Relaxed structures: R-3m Ba2NF(0001) on P-3m1 Nd2O3(01-11)

4 cells of Ba2NF(0001) on 2 of Nd2O3(01-11), with [11-20] along [2-1-10]; the film is strained by −0.6% and −3.4% in the plane and +1.8% along its normal. The learned potential PET-MAD placed the film on the substrate, for up to three pairs of terminations. DFT then relaxed up to 6 Å on each side of the interface, with the rest of the substrate held and the rest of the film rigid, and the same atoms of each slab alone.

The interface (32 Ba, 16 F, 16 N, 28 Nd and 42 O atoms), relaxed in r2SCAN+rVV10:
134
Lattice="3.8412 0 0 0 13.6924 0 0 0 60.48" pbc="T T F"
O 1.92 5.877 6.735
O 0 12.723 6.735
Nd 3.838 4.708 7.376
Nd 1.918 11.554 7.376
O 1.921 2.781 7.771
O 0.001 9.628 7.771
Nd 3.84 1.029 7.898
Nd 1.92 7.875 7.898
O 0.001 6.766 8.61
O 1.922 13.612 8.61
O 0.001 4.23 9.664
O 1.922 11.076 9.664
Nd 1.92 3.062 10.353
Nd 0 9.909 10.353
O 3.841 1.26 10.546
O 1.92 8.106 10.546
Nd 0.001 6.3 10.893
Nd 1.922 13.146 10.893
O 1.923 5.154 11.572
O 0.002 12 11.572
O 1.921 2.55 12.726
O 0 9.396 12.726
Nd 0 1.449 13.383
Nd 1.921 8.296 13.383
O 0 6.465 13.634
O 1.921 13.312 13.634
Nd 1.921 4.635 13.886
Nd 0 11.482 13.886
O 0 3.535 14.543
O 1.921 10.382 14.543
O 0 0.933 15.633
O 1.921 7.779 15.633
Nd 0 6.679 16.291
Nd 1.921 13.525 16.291
O 1.921 4.849 16.542
O 0 11.695 16.542
Nd 0 3.019 16.793
Nd 1.921 9.865 16.793
O 1.921 1.919 17.45
O 0 8.765 17.45
O 0 6.163 18.541
O 1.921 13.009 18.541
Nd 1.921 5.063 19.198
Nd 0 11.909 19.198
O 0 3.233 19.449
O 1.921 10.079 19.449
Nd 1.921 1.403 19.701
Nd 0 8.249 19.701
O 0 0.302 20.358
O 1.921 7.149 20.358
O 1.955 4.473 21.438
O 3.806 11.32 21.437
Nd 0.035 3.398 22.152
Nd 1.885 10.244 22.151
O 1.934 1.606 22.509
O 3.827 8.452 22.508
Nd 1.972 6.58 22.624
Nd 3.789 13.426 22.625
O 0.052 5.444 23.254
O 1.866 12.289 23.253
O 0.038 2.991 24.478
O 1.882 9.836 24.477
O 3.725 0.025 24.991
O 2.034 6.874 24.99
Nd 1.968 1.846 25.07
Nd 3.793 8.691 25.07
Nd 0.067 5.115 25.503
Nd 1.852 11.959 25.502
O 1.985 4.007 26.471
O 3.775 10.85 26.468
F 1.685 0.575 27.108
F 0.23 7.405 27.106
Ba 0.982 2.714 28.805
Ba 0.896 9.558 28.811
Ba 2.531 6.127 28.862
Ba 3.197 12.97 28.865
N 2.807 3.803 30.327
N 2.904 10.649 30.329
N 1.054 0.35 30.456
N 0.822 7.196 30.455
Ba 2.909 1.53 31.896
Ba 0.809 4.931 31.899
Ba 2.81 8.373 31.899
Ba 1.069 11.779 31.903
F 0.937 2.696 33.738
F 2.858 6.119 33.738
F 0.937 9.542 33.738
F 2.858 12.965 33.738
Ba 0.936 0.416 35.558
Ba 2.857 3.839 35.558
Ba 0.936 7.263 35.558
Ba 2.857 10.686 35.558
N 2.86 1.554 37.082
N 0.94 4.977 37.082
N 2.86 8.4 37.082
N 0.94 11.823 37.082
Ba 0.936 2.693 38.609
Ba 2.857 6.117 38.609
Ba 0.936 9.54 38.609
Ba 2.857 12.963 38.609
F 0.937 0.414 40.425
F 2.858 3.837 40.425
F 0.937 7.26 40.425
F 2.858 10.683 40.425
Ba 2.857 1.557 42.245
Ba 0.936 4.981 42.245
Ba 2.857 8.404 42.245
Ba 0.936 11.827 42.245
N 0.94 2.695 43.769
N 2.86 6.118 43.769
N 0.94 9.541 43.769
N 2.86 12.964 43.769
Ba 0.936 0.411 45.296
Ba 2.857 3.835 45.296
Ba 0.936 7.258 45.296
Ba 2.857 10.681 45.296
F 2.858 1.555 47.112
F 0.937 4.978 47.112
F 2.858 8.401 47.112
F 0.937 11.824 47.112
Ba 0.941 2.685 49.046
Ba 2.859 6.159 48.995
Ba 0.941 9.532 49.046
Ba 2.859 13.005 48.995
N 0.936 0.444 50.407
N 0.936 7.291 50.407
N 2.862 3.862 50.637
N 2.862 10.708 50.637
Ba 2.864 1.624 52.136
Ba 0.943 4.967 52.052
Ba 2.864 8.471 52.136
Ba 0.943 11.813 52.052
F 0.945 2.778 53.449
F 0.945 9.624 53.449

The strained slab of R-3m Ba2NF(0001) alone (32 Ba, 16 F and 16 N atoms), relaxed in r2SCAN+rVV10:
64
Lattice="3.8412 0 0 0 13.6924 0 0 0 40.32" pbc="T T F"
F 2.844 1.467 7.231
F 2.844 8.313 7.232
Ba 0.921 2.638 8.526
Ba 0.922 9.484 8.526
Ba 2.842 6.124 8.596
Ba 2.842 12.971 8.596
N 0.924 0.367 9.983
N 0.924 7.213 9.984
N 2.849 3.757 10.25
N 2.849 10.603 10.25
Ba 2.84 1.537 11.611
Ba 2.841 8.383 11.611
Ba 0.923 4.924 11.652
Ba 0.923 11.77 11.652
F 0.928 2.674 13.472
F 2.849 6.097 13.472
F 0.928 9.52 13.472
F 2.849 12.943 13.472
Ba 0.927 0.394 15.292
Ba 2.848 3.817 15.292
Ba 0.927 7.24 15.292
Ba 2.848 10.663 15.292
N 2.851 1.531 16.816
N 0.93 4.954 16.816
N 2.851 8.377 16.816
N 0.93 11.801 16.816
Ba 0.927 2.671 18.342
Ba 2.848 6.094 18.342
Ba 0.927 9.517 18.342
Ba 2.848 12.94 18.342
F 0.928 0.392 20.159
F 2.849 3.815 20.159
F 0.928 7.238 20.159
F 2.849 10.661 20.159
Ba 2.848 1.535 21.979
Ba 0.927 4.958 21.979
Ba 2.848 8.381 21.979
Ba 0.927 11.804 21.979
N 0.93 2.672 23.503
N 2.851 6.095 23.503
N 0.93 9.519 23.503
N 2.851 12.942 23.503
Ba 0.927 0.389 25.029
Ba 2.848 3.812 25.029
Ba 0.927 7.235 25.029
Ba 2.848 10.658 25.029
F 2.849 1.533 26.846
F 0.928 4.956 26.846
F 2.849 8.379 26.846
F 0.928 11.802 26.846
Ba 2.85 6.136 28.728
Ba 2.85 12.982 28.728
Ba 0.932 2.663 28.78
Ba 0.932 9.509 28.78
N 0.927 0.422 30.141
N 0.927 7.268 30.141
N 2.853 3.84 30.371
N 2.853 10.686 30.371
Ba 0.934 4.944 31.785
Ba 0.934 11.79 31.785
Ba 2.855 1.602 31.869
Ba 2.855 8.448 31.869
F 0.936 2.756 33.182
F 0.936 9.602 33.182
